Relaxed structures from a DFT study of Pb on Au's site at the intrinsic stacking fault on (111) in Au (Fm-3m)

They can include metastable forms, forms that only their symmetry keeps from distorting, and reference structures, such as a clean host or a free molecule. Many lattices were held, and may come from another functional. Learned potentials proposed many of the starting structures, and made any amorphous part.

A periodic cell with the fault and a point defect at one site (131 Au and 1 Pb atoms), relaxed in r2SCAN:
132
Lattice="8.7537 -5.054 0 0 10.108 0 0 0 26.2549" pbc="T T T"
Au 8.752 -3.368 2.346
Au 4.376 -0.842 2.347
Au 2.919 1.686 2.346
Au 1.459 4.21 2.347
Au 7.296 4.212 2.347
Au 1.459 9.264 2.346
Au 7.295 -0.841 2.351
Au 5.837 1.684 2.351
Au 8.753 1.684 2.351
Au 4.377 4.213 2.351
Au 2.919 6.738 2.351
Au 5.835 6.738 2.351
Au 7.293 -4.209 4.723
Au 5.825 -1.679 4.721
Au 8.751 -1.684 4.723
Au 1.459 0.842 4.716
Au 4.379 0.845 4.723
Au 7.295 0.842 4.732
Au 2.921 3.37 4.723
Au 5.846 3.375 4.721
Au 1.459 5.884 4.721
Au 4.377 5.896 4.732
Au 0.001 8.421 4.723
Au 2.917 8.421 4.723
Au 7.272 -2.514 7.081
Au 2.919 -0.001 7.09
Au 5.828 0.007 7.112
Au 8.752 -0.01 7.112
Au 1.459 2.529 7.09
Au 4.399 2.54 7.081
Au 7.304 2.53 7.112
Au 2.92 5.044 7.112
Au 5.844 5.061 7.112
Au 8.752 5.053 7.09
Au 1.459 7.555 7.081
Au 4.367 7.584 7.112
Au 8.722 -3.351 9.438
Au 2.95 1.703 9.438
Au 1.459 9.229 9.438
Au 5.818 -3.353 9.486
Au 4.353 -0.829 9.508
Au 7.272 -0.835 9.486
Au 5.853 1.701 9.486
Au 1.459 4.184 9.508
Au 4.4 4.219 9.486
Au 7.319 4.225 9.508
Au 0.005 6.715 9.486
Au 2.912 6.715 9.486
Au 5.815 -1.673 11.902
Au 8.702 -1.639 11.904
Pb 1.459 0.842 11.923
Au 7.295 0.842 11.903
Au 4.443 0.864 11.904
Au 8.74 3.301 11.904
Au 2.97 3.415 11.904
Au 5.857 3.381 11.902
Au 1.459 5.872 11.902
Au 4.377 5.896 11.903
Au 7.229 5.918 11.904
Au 2.932 8.355 11.904
Au 5.816 -3.353 14.33
Au 4.351 -0.828 14.315
Au 7.271 -0.833 14.33
Au 5.856 1.701 14.33
Au 1.459 4.182 14.315
Au 4.401 4.221 14.33
Au 7.32 4.226 14.315
Au 0.004 6.713 14.33
Au 2.914 6.713 14.33
Au 8.713 -3.346 14.389
Au 2.958 1.708 14.389
Au 1.459 9.219 14.389
Au 2.932 -1.692 16.739
Au 5.838 -1.686 16.716
Au 1.459 0.842 16.73
Au 4.39 0.834 16.739
Au 7.295 0.842 16.724
Au 0.001 3.385 16.739
Au 2.917 3.385 16.739
Au 5.834 3.368 16.716
Au 8.74 3.362 16.739
Au 1.459 5.899 16.716
Au 4.377 5.896 16.724
Au 7.282 5.888 16.739
Au 4.382 -2.528 19.106
Au 7.295 -2.527 19.102
Au 0.001 0 19.105
Au 2.917 0 19.105
Au 5.84 -0.004 19.106
Au 1.459 2.526 19.105
Au 4.377 2.527 19.102
Au 7.29 2.526 19.106
Au 0.001 5.059 19.106
Au 2.917 5.059 19.106
Au 5.832 5.05 19.106
Au 1.459 7.581 19.102
Au 5.838 -3.371 21.479
Au 1.459 -0.843 21.479
Au 4.377 -0.842 21.477
Au 7.297 -0.843 21.479
Au -0.001 1.685 21.479
Au 2.919 1.685 21.479
Au 5.834 1.683 21.479
Au 1.459 4.211 21.477
Au 4.374 4.211 21.479
Au 7.295 4.212 21.477
Au 0 6.741 21.479
Au 2.918 6.741 21.479
Au 7.295 -4.212 23.855
Au 2.918 -1.685 23.855
Au 5.835 -1.684 23.852
Au 1.459 0.842 23.85
Au 4.377 0.842 23.855
Au 7.295 0.842 23.855
Au 0 3.37 23.855
Au 2.918 3.37 23.855
Au 5.836 3.37 23.852
Au 1.459 5.896 23.852
Au 4.377 5.896 23.855
Au 0 8.423 23.855
Au 4.376 -2.526 26.229
Au 7.293 -2.526 26.229
Au 0.001 0.001 26.227
Au 2.916 0.001 26.227
Au 5.835 0 26.229
Au 1.459 2.525 26.227
Au 4.378 2.528 26.229
Au 7.295 2.528 26.229
Au 0.001 5.053 26.229
Au 2.917 5.053 26.229
Au 5.837 5.054 26.229
Au 1.459 7.579 26.229

A periodic cell with the fault and a point defect at one site (131 Au and 1 Pb atoms), relaxed in r2SCAN:
132
Lattice="8.7537 -5.054 0 0 10.108 0 0 0 26.2549" pbc="T T T"
Au 5.836 -3.369 2.344
Au 8.752 -3.368 2.338
Au 4.377 -0.845 2.338
Au 7.286 -0.837 2.335
Au 2.918 1.685 2.331
Au 5.838 1.686 2.338
Au 1.457 4.213 2.338
Au 4.379 4.213 2.338
Au 7.304 4.217 2.335
Au 0 6.739 2.344
Au 2.918 6.728 2.335
Au 1.459 9.263 2.338
Au 7.3 -4.206 4.725
Au 5.828 -1.683 4.725
Au 8.732 -1.672 4.694
Au 1.457 0.841 4.704
Au 4.379 0.841 4.704
Au 7.289 0.848 4.725
Au 2.918 3.371 4.704
Au 5.857 3.382 4.694
Au 1.457 5.889 4.725
Au 4.379 5.889 4.725
Au 0.008 8.425 4.725
Au 2.918 8.398 4.694
Au 2.918 -0.038 7.05
Au 1.426 2.546 7.05
Au 4.41 2.546 7.05
Au 7.281 -2.516 7.102
Au 0.015 0.009 7.118
Au 5.82 0.009 7.118
Au 8.737 0.006 7.102
Au 7.309 2.538 7.102
Au 2.918 5.036 7.118
Au 5.853 5.06 7.102
Au 1.462 7.563 7.102
Au 4.374 7.563 7.102
Au 5.836 -3.369 9.51
Au 8.691 -3.368 9.512
Au 4.407 -0.897 9.512
Au 7.294 -0.842 9.51
Pb 2.918 1.685 9.527
Au 5.898 1.686 9.512
Au 7.295 4.212 9.51
Au 1.427 4.265 9.512
Au 4.409 4.265 9.512
Au 0 6.739 9.51
Au 2.918 6.738 9.51
Au 1.429 9.211 9.512
Au 2.918 -1.667 11.917
Au 5.853 -1.693 11.928
Au 7.31 0.832 11.928
Au 0.015 3.361 11.917
Au 5.821 3.361 11.917
Au 8.737 3.361 11.928
Au 1.46 5.915 11.928
Au 4.376 5.915 11.928
Au 7.279 5.886 11.928
Au 1.42 0.82 11.987
Au 4.416 0.82 11.987
Au 2.918 3.415 11.987
Au 5.836 -3.369 14.336
Au 8.742 -3.361 14.348
Au 4.376 -0.857 14.348
Au 7.29 -0.84 14.327
Au 2.918 1.685 14.343
Au 5.848 1.693 14.348
Au 1.446 4.218 14.348
Au 4.39 4.218 14.348
Au 7.299 4.214 14.327
Au 0 6.739 14.336
Au 2.918 6.733 14.327
Au 1.46 9.251 14.348
Au 5.838 -1.686 16.724
Au 8.751 -1.683 16.724
Au 1.459 0.842 16.723
Au 4.377 0.842 16.723
Au 7.297 0.841 16.724
Au 2.918 3.369 16.723
Au 5.838 3.371 16.724
Au 8.751 3.368 16.724
Au 1.459 5.899 16.724
Au 4.377 5.899 16.724
Au 7.292 5.895 16.724
Au 2.918 8.42 16.724
Au 4.377 -2.526 19.098
Au 7.296 -2.528 19.098
Au 0.001 0.001 19.095
Au 2.918 -0.001 19.097
Au 5.835 0.001 19.095
Au 1.458 2.527 19.097
Au 4.378 2.527 19.097
Au 7.294 2.526 19.098
Au 0.001 5.054 19.098
Au 2.918 5.053 19.095
Au 5.835 5.054 19.098
Au 1.459 7.582 19.098
Au 5.836 -3.369 21.472
Au 1.458 -0.842 21.472
Au 4.377 -0.842 21.472
Au 7.295 -0.843 21.469
Au 0 1.684 21.472
Au 2.918 1.685 21.467
Au 5.836 1.684 21.472
Au 1.46 4.212 21.472
Au 4.376 4.212 21.472
Au 7.294 4.211 21.469
Au 0 6.739 21.472
Au 2.918 6.739 21.469
Au 7.295 -4.212 23.845
Au 5.836 -1.684 23.845
Au 8.752 -1.684 23.844
Au 1.46 0.843 23.843
Au 4.376 0.843 23.843
Au 7.294 0.842 23.845
Au 2.918 3.368 23.843
Au 5.837 3.37 23.844
Au 1.459 5.896 23.845
Au 4.377 5.896 23.845
Au 0 8.424 23.845
Au 2.918 8.422 23.844
Au 4.377 -2.527 26.221
Au 7.295 -2.527 26.221
Au 0.002 0.001 26.217
Au 2.918 -0.002 26.217
Au 5.834 0.001 26.217
Au 1.458 2.528 26.217
Au 4.378 2.528 26.217
Au 7.295 2.527 26.221
Au 0 5.054 26.221
Au 2.918 5.051 26.217
Au 5.836 5.054 26.221
Au 1.459 7.581 26.221

A periodic cell with the fault and a point defect at one site (131 Au and 1 Pb atoms), relaxed in r2SCAN:
132
Lattice="8.7537 -5.054 0 0 10.108 0 0 0 26.2549" pbc="T T T"
Au 5.814 -3.357 2.31
Au 1.461 -0.844 2.318
Au 4.372 -0.837 2.341
Au 7.292 -0.85 2.341
Au 0 1.687 2.318
Au 2.94 1.697 2.31
Au 5.843 1.686 2.341
Au 1.461 4.204 2.341
Au 4.382 4.217 2.341
Au 7.292 4.21 2.318
Au 0 6.713 2.31
Au 2.91 6.74 2.341
Au 7.26 -4.192 4.662
Au 2.903 -1.676 4.733
Au 5.82 -1.678 4.718
Au 7.297 0.825 4.718
Au 1.494 0.862 4.662
Au 4.391 0.853 4.718
Au 0 3.353 4.733
Au 2.934 3.376 4.718
Au 5.85 3.378 4.733
Au 1.456 5.879 4.718
Au 4.363 5.907 4.718
Au 0 8.383 4.662
Au 4.377 -2.527 7.128
Au 7.264 -2.474 7.127
Pb 0 0 7.13
Au 2.979 0 7.127
Au 5.836 0 7.127
Au 4.377 2.527 7.128
Au 7.264 2.474 7.127
Au 1.49 2.58 7.127
Au 0 5.054 7.128
Au 2.918 5.054 7.127
Au 5.774 5.054 7.127
Au 1.49 7.528 7.127
Au 5.85 -3.378 9.521
Au 4.391 -0.853 9.536
Au 7.297 -0.825 9.536
Au 2.904 1.676 9.521
Au 5.819 1.678 9.536
Au 1.457 4.229 9.536
Au 4.363 4.201 9.536
Au 2.934 6.732 9.536
Au 0 6.755 9.521
Au 1.495 -0.863 9.592
Au 0 1.726 9.592
Au 7.259 4.191 9.592
Au 7.294 -4.211 11.944
Au 5.844 -1.686 11.924
Au 1.46 0.843 11.944
Au 4.371 0.836 11.924
Au 7.292 0.851 11.924
Au 2.909 3.368 11.924
Au 1.462 5.905 11.924
Au 4.383 5.89 11.924
Au 0 8.422 11.944
Au 2.941 -1.698 11.954
Au 0 3.395 11.954
Au 5.813 3.356 11.954
Au 5.834 -3.368 14.33
Au 1.46 -0.843 14.334
Au 4.381 -0.841 14.334
Au 7.291 -0.84 14.334
Au 0 1.686 14.334
Au 2.92 1.686 14.33
Au 5.835 1.68 14.334
Au 1.462 4.214 14.334
Au 4.373 4.213 14.334
Au 7.294 4.211 14.334
Au 0 6.736 14.33
Au 2.918 6.734 14.334
Au 7.294 -4.211 16.716
Au 2.917 -1.684 16.715
Au 5.837 -1.685 16.717
Au 1.46 0.843 16.716
Au 4.376 0.842 16.717
Au 7.295 0.843 16.717
Au 0 3.369 16.715
Au 2.917 3.369 16.717
Au 5.836 3.37 16.715
Au 1.459 5.897 16.717
Au 4.378 5.896 16.717
Au 0 8.422 16.716
Au 4.377 -2.527 19.088
Au 7.295 -2.527 19.09
Au 0 0 19.085
Au 2.918 -0.001 19.09
Au 5.836 0 19.091
Au 1.458 2.527 19.09
Au 4.376 2.527 19.088
Au 7.294 2.528 19.09
Au 0 5.055 19.088
Au 2.918 5.054 19.091
Au 5.836 5.053 19.09
Au 1.459 7.581 19.09
Au 5.835 -3.369 21.462
Au 1.458 -0.842 21.461
Au 4.376 -0.842 21.463
Au 7.295 -0.843 21.463
Au 0 1.683 21.461
Au 2.919 1.685 21.462
Au 5.836 1.685 21.463
Au 1.459 4.211 21.463
Au 4.378 4.212 21.463
Au 7.296 4.212 21.461
Au 0 6.737 21.462
Au 2.918 6.739 21.463
Au 7.293 -4.211 23.835
Au 2.916 -1.683 23.834
Au 5.836 -1.684 23.837
Au 1.461 0.843 23.835
Au 4.377 0.842 23.837
Au 7.295 0.842 23.837
Au 0 3.367 23.834
Au 2.918 3.37 23.837
Au 5.838 3.371 23.834
Au 1.459 5.896 23.837
Au 4.377 5.896 23.837
Au 0 8.421 23.835
Au 4.367 -2.521 26.206
Au 7.292 -2.526 26.209
Au 0 0 26.202
Au 2.92 0.002 26.209
Au 5.836 0 26.215
Au 1.461 2.528 26.209
Au 4.387 2.533 26.206
Au 7.295 2.524 26.209
Au 0 5.043 26.206
Au 2.918 5.054 26.215
Au 5.833 5.056 26.209
Au 1.459 7.578 26.209

A periodic cell with the fault and a point defect at one site (131 Au and 1 Pb atoms), relaxed in r2SCAN:
132
Lattice="8.7537 -5.054 0 0 10.108 0 0 0 26.2549" pbc="T T T"
Au 5.836 -3.369 2.361
Au 8.693 -3.369 2.361
Au 4.407 -0.895 2.361
Au 7.295 -0.842 2.361
Pb 2.918 1.685 2.361
Au 5.896 1.685 2.361
Au 7.295 4.212 2.361
Au 1.429 4.264 2.361
Au 4.407 4.264 2.361
Au 0 6.739 2.361
Au 2.918 6.739 2.361
Au 1.429 9.213 2.361
Au 2.918 -1.663 4.752
Au 5.855 -1.691 4.77
Au 1.424 0.822 4.831
Au 4.412 0.822 4.831
Au 7.31 0.829 4.77
Au 0.018 3.359 4.752
Au 2.918 3.41 4.831
Au 5.817 3.359 4.752
Au 8.735 3.363 4.77
Au 1.463 5.916 4.77
Au 4.373 5.916 4.77
Au 7.28 5.883 4.77
Au 4.38 -2.517 7.145
Au 7.302 -2.534 7.145
Au 7.288 2.52 7.145
Au 0.01 5.051 7.145
Au 5.826 5.051 7.145
Au 1.456 7.591 7.145
Au 2.918 -0.003 7.172
Au 5.861 -0.015 7.181
Au 1.457 2.528 7.172
Au 4.379 2.528 7.172
Au 8.728 5.039 7.181
Au 2.918 5.084 7.181
Au 5.836 -3.369 9.526
Au 8.751 -3.371 9.534
Au 4.38 -0.844 9.534
Au 7.306 -0.849 9.538
Au 2.918 1.685 9.542
Au 5.839 1.683 9.534
Au 1.459 4.215 9.534
Au 4.377 4.215 9.534
Au 7.284 4.205 9.538
Au 0 6.739 9.526
Au 2.918 6.752 9.538
Au 1.456 9.264 9.534
Au 7.295 -4.212 11.916
Au 2.918 -1.682 11.92
Au 5.836 -1.685 11.916
Au 1.458 0.841 11.918
Au 4.378 0.841 11.918
Au 7.295 0.842 11.916
Au 0.003 3.368 11.92
Au 2.918 3.371 11.918
Au 5.833 3.368 11.92
Au 1.459 5.896 11.916
Au 4.377 5.896 11.916
Au 0 8.423 11.916
Au 5.836 -3.369 14.315
Au 1.458 -0.842 14.315
Au 4.378 -0.842 14.315
Au 7.296 -0.843 14.312
Au -0.001 1.684 14.315
Au 2.918 1.685 14.31
Au 5.836 1.684 14.315
Au 1.459 4.213 14.315
Au 4.376 4.213 14.315
Au 7.294 4.211 14.312
Au 0 6.739 14.315
Au 2.918 6.74 14.312
Au 7.295 -4.212 16.698
Au 5.836 -1.684 16.698
Au 8.752 -1.684 16.697
Au 1.46 0.843 16.696
Au 4.376 0.843 16.696
Au 7.294 0.842 16.698
Au 2.918 3.368 16.696
Au 5.837 3.37 16.697
Au 1.459 5.896 16.698
Au 4.377 5.896 16.698
Au 0 8.424 16.698
Au 2.918 8.422 16.697
Au 4.377 -2.527 19.072
Au 7.294 -2.527 19.072
Au 0.003 0.002 19.067
Au 2.918 -0.002 19.068
Au 5.833 0.002 19.067
Au 1.457 2.528 19.068
Au 4.379 2.528 19.068
Au 7.295 2.527 19.072
Au 0 5.055 19.072
Au 2.918 5.051 19.067
Au 5.836 5.055 19.072
Au 1.459 7.58 19.072
Au 8.751 -3.367 21.443
Au 4.377 -0.846 21.443
Au 7.283 -0.836 21.439
Au 2.918 1.685 21.434
Au 5.839 1.687 21.443
Au 1.456 4.213 21.443
Au 4.38 4.213 21.443
Au 7.306 4.218 21.439
Au 2.918 6.725 21.439
Au 1.459 9.262 21.443
Au 5.836 -3.369 21.452
Au 0 6.739 21.452
Au 7.302 -4.204 23.832
Au 5.826 -1.682 23.832
Au 8.728 -1.67 23.796
Au 1.457 0.841 23.805
Au 4.379 0.841 23.805
Au 7.288 0.85 23.832
Au 2.918 3.372 23.805
Au 5.861 3.384 23.796
Au 1.456 5.886 23.832
Au 4.38 5.886 23.832
Au 0.01 8.426 23.832
Au 2.918 8.394 23.796
Au 2.918 -0.041 26.146
Au 1.424 2.547 26.146
Au 4.412 2.547 26.146
Au 7.28 -2.514 26.207
Au 0.019 0.011 26.225
Au 5.817 0.011 26.225
Au 8.735 0.006 26.207
Au 7.31 2.54 26.207
Au 2.918 5.033 26.225
Au 5.855 5.06 26.207
Au 1.463 7.561 26.207
Au 4.373 7.561 26.207

A periodic cell with the fault and a point defect at one site (131 Au and 1 Pb atoms), relaxed in r2SCAN:
132
Lattice="8.7537 -5.054 0 0 10.108 0 0 0 26.2549" pbc="T T T"
Au 5.855 -3.38 2.369
Au 1.494 -0.863 2.449
Au 4.392 -0.856 2.387
Au 7.299 -0.822 2.387
Au 0 1.726 2.449
Au 2.899 1.674 2.369
Au 5.816 1.678 2.387
Au 1.455 4.232 2.387
Au 4.362 4.198 2.387
Au 7.259 4.191 2.449
Au 2.938 6.732 2.387
Au 0 6.761 2.369
Au 7.293 -4.21 4.789
Au 2.944 -1.7 4.799
Au 5.846 -1.687 4.762
Au 1.461 0.844 4.789
Au 4.369 0.835 4.762
Au 7.292 0.853 4.762
Au 0 3.399 4.799
Au 2.908 3.367 4.762
Au 5.81 3.354 4.799
Au 1.462 5.907 4.762
Au 4.384 5.889 4.762
Au 0 8.421 4.789
Au 5.836 0 7.143
Au 2.918 5.054 7.143
Au 4.388 -2.534 7.155
Au 7.295 -2.524 7.151
Au 0 0 7.16
Au 2.921 -0.002 7.151
Au 1.459 2.53 7.151
Au 4.365 2.52 7.155
Au 7.292 2.526 7.151
Au 0 5.067 7.155
Au 5.833 5.052 7.151
Au 1.462 7.579 7.151
Au 5.838 -3.371 9.527
Au 1.461 -0.843 9.525
Au 4.377 -0.842 9.522
Au 7.294 -0.842 9.522
Au 0 1.687 9.525
Au 2.916 1.683 9.527
Au 5.836 1.684 9.522
Au 1.46 4.212 9.522
Au 4.376 4.212 9.522
Au 7.293 4.211 9.525
Au 0 6.741 9.527
Au 2.918 6.738 9.522
Au 7.295 -4.212 11.908
Au 2.918 -1.685 11.907
Au 5.836 -1.685 11.907
Au 1.458 0.842 11.908
Au 4.377 0.843 11.907
Au 7.295 0.842 11.907
Au 0 3.37 11.907
Au 2.918 3.369 11.907
Au 5.835 3.369 11.907
Au 1.459 5.896 11.907
Au 4.377 5.897 11.907
Au 0 8.424 11.908
Au 5.835 -3.369 14.304
Au 1.458 -0.842 14.303
Au 4.377 -0.843 14.304
Au 7.295 -0.842 14.304
Au 0 1.684 14.303
Au 2.918 1.685 14.304
Au 5.836 1.685 14.304
Au 1.459 4.212 14.304
Au 4.377 4.211 14.304
Au 7.295 4.212 14.303
Au 0 6.738 14.304
Au 2.918 6.739 14.304
Au 7.293 -4.211 16.687
Au 2.916 -1.683 16.685
Au 5.836 -1.684 16.689
Au 1.461 0.843 16.687
Au 4.377 0.842 16.689
Au 7.294 0.842 16.689
Au 0 3.367 16.685
Au 2.918 3.37 16.689
Au 5.838 3.371 16.685
Au 1.46 5.896 16.689
Au 4.376 5.896 16.689
Au 0 8.421 16.687
Au 4.365 -2.52 19.056
Au 7.292 -2.526 19.06
Au 0 0 19.052
Au 2.921 0.002 19.06
Au 5.836 0 19.069
Au 1.462 2.528 19.06
Au 4.388 2.534 19.056
Au 7.295 2.524 19.06
Au 0 5.041 19.056
Au 2.918 5.054 19.069
Au 5.833 5.056 19.06
Au 1.459 7.578 19.06
Au 5.81 -3.354 21.413
Au 7.292 -0.853 21.45
Au 1.461 -0.844 21.422
Au 4.369 -0.835 21.45
Au 0 1.687 21.422
Au 2.944 1.7 21.413
Au 5.846 1.687 21.45
Au 1.462 4.201 21.45
Au 4.384 4.219 21.45
Au 7.293 4.21 21.422
Au 0 6.709 21.413
Au 2.908 6.741 21.45
Au 7.259 -4.191 23.763
Au 2.899 -1.674 23.842
Au 5.816 -1.678 23.825
Au 7.299 0.822 23.825
Au 1.494 0.863 23.763
Au 4.392 0.856 23.825
Au 0 3.347 23.842
Au 2.938 3.376 23.825
Au 5.855 3.38 23.842
Au 1.455 5.876 23.825
Au 4.362 5.91 23.825
Au 0 8.382 23.763
Au 4.377 -2.527 26.233
Au 7.265 -2.475 26.233
Pb 0 0 26.233
Au 2.978 0 26.233
Au 5.836 0 26.233
Au 4.377 2.527 26.233
Au 7.265 2.475 26.233
Au 1.489 2.579 26.233
Au 0 5.054 26.233
Au 2.918 5.054 26.233
Au 5.776 5.054 26.233
Au 1.489 7.529 26.233
